Relaxed structures from a DFT study of gaseous AlCl(NMe2)2; name: chlorobis(dimethylamido)aluminium

They can include metastable forms and fragments. An ion may have rearranged or come apart. Learned potentials proposed many of the starting structures.

The cation of AlCl(NMe2)2 (1 Al, 4 C, 1 Cl, 12 H and 2 N atoms, charge +1, doublet), relaxed in ωB97X-D3(BJ):
20
pbc="F F F"
Al -1.015 0.409 0.159
Cl -2.741 1.513 0.036
C -1.244 -1.117 2.45
N -0.455 -0.809 1.252
C 0.719 -1.663 1.114
H -0.641 -0.965 3.361
H -2.13 -0.467 2.516
H -1.59 -2.164 2.432
H 1.253 -1.464 0.173
H 0.426 -2.726 1.106
H 1.422 -1.51 1.951
C 1.608 1.037 -1.07
N 0.181 0.926 -1.25
C -0.335 1.348 -2.529
H 1.89 0.89 -0.02
H 1.955 2.02 -1.432
H 2.105 0.27 -1.694
H -1.33 0.922 -2.715
H -0.445 2.451 -2.501
H 0.367 1.099 -3.34

The anion of AlCl(NMe2)2 (1 Al, 4 C, 1 Cl, 12 H and 2 N atoms, charge -1, doublet), relaxed in ωB97X-D3(BJ):
20
pbc="F F F"
Al -1.276 0.107 -0.224
Cl -2.358 1.793 0.781
C -1.027 -1.007 2.457
N -0.468 -0.825 1.145
C 0.563 -1.786 0.856
H -0.257 -0.899 3.254
H -1.809 -0.256 2.649
H -1.484 -2.016 2.599
H 0.955 -1.632 -0.163
H 0.207 -2.841 0.922
H 1.421 -1.701 1.562
C 1.255 1.318 -0.753
N 0.074 0.717 -1.318
C -0.104 1.068 -2.7
H 1.35 1.044 0.31
H 1.243 2.432 -0.81
H 2.184 0.986 -1.272
H -1.021 0.601 -3.099
H -0.196 2.169 -2.862
H 0.747 0.728 -3.334
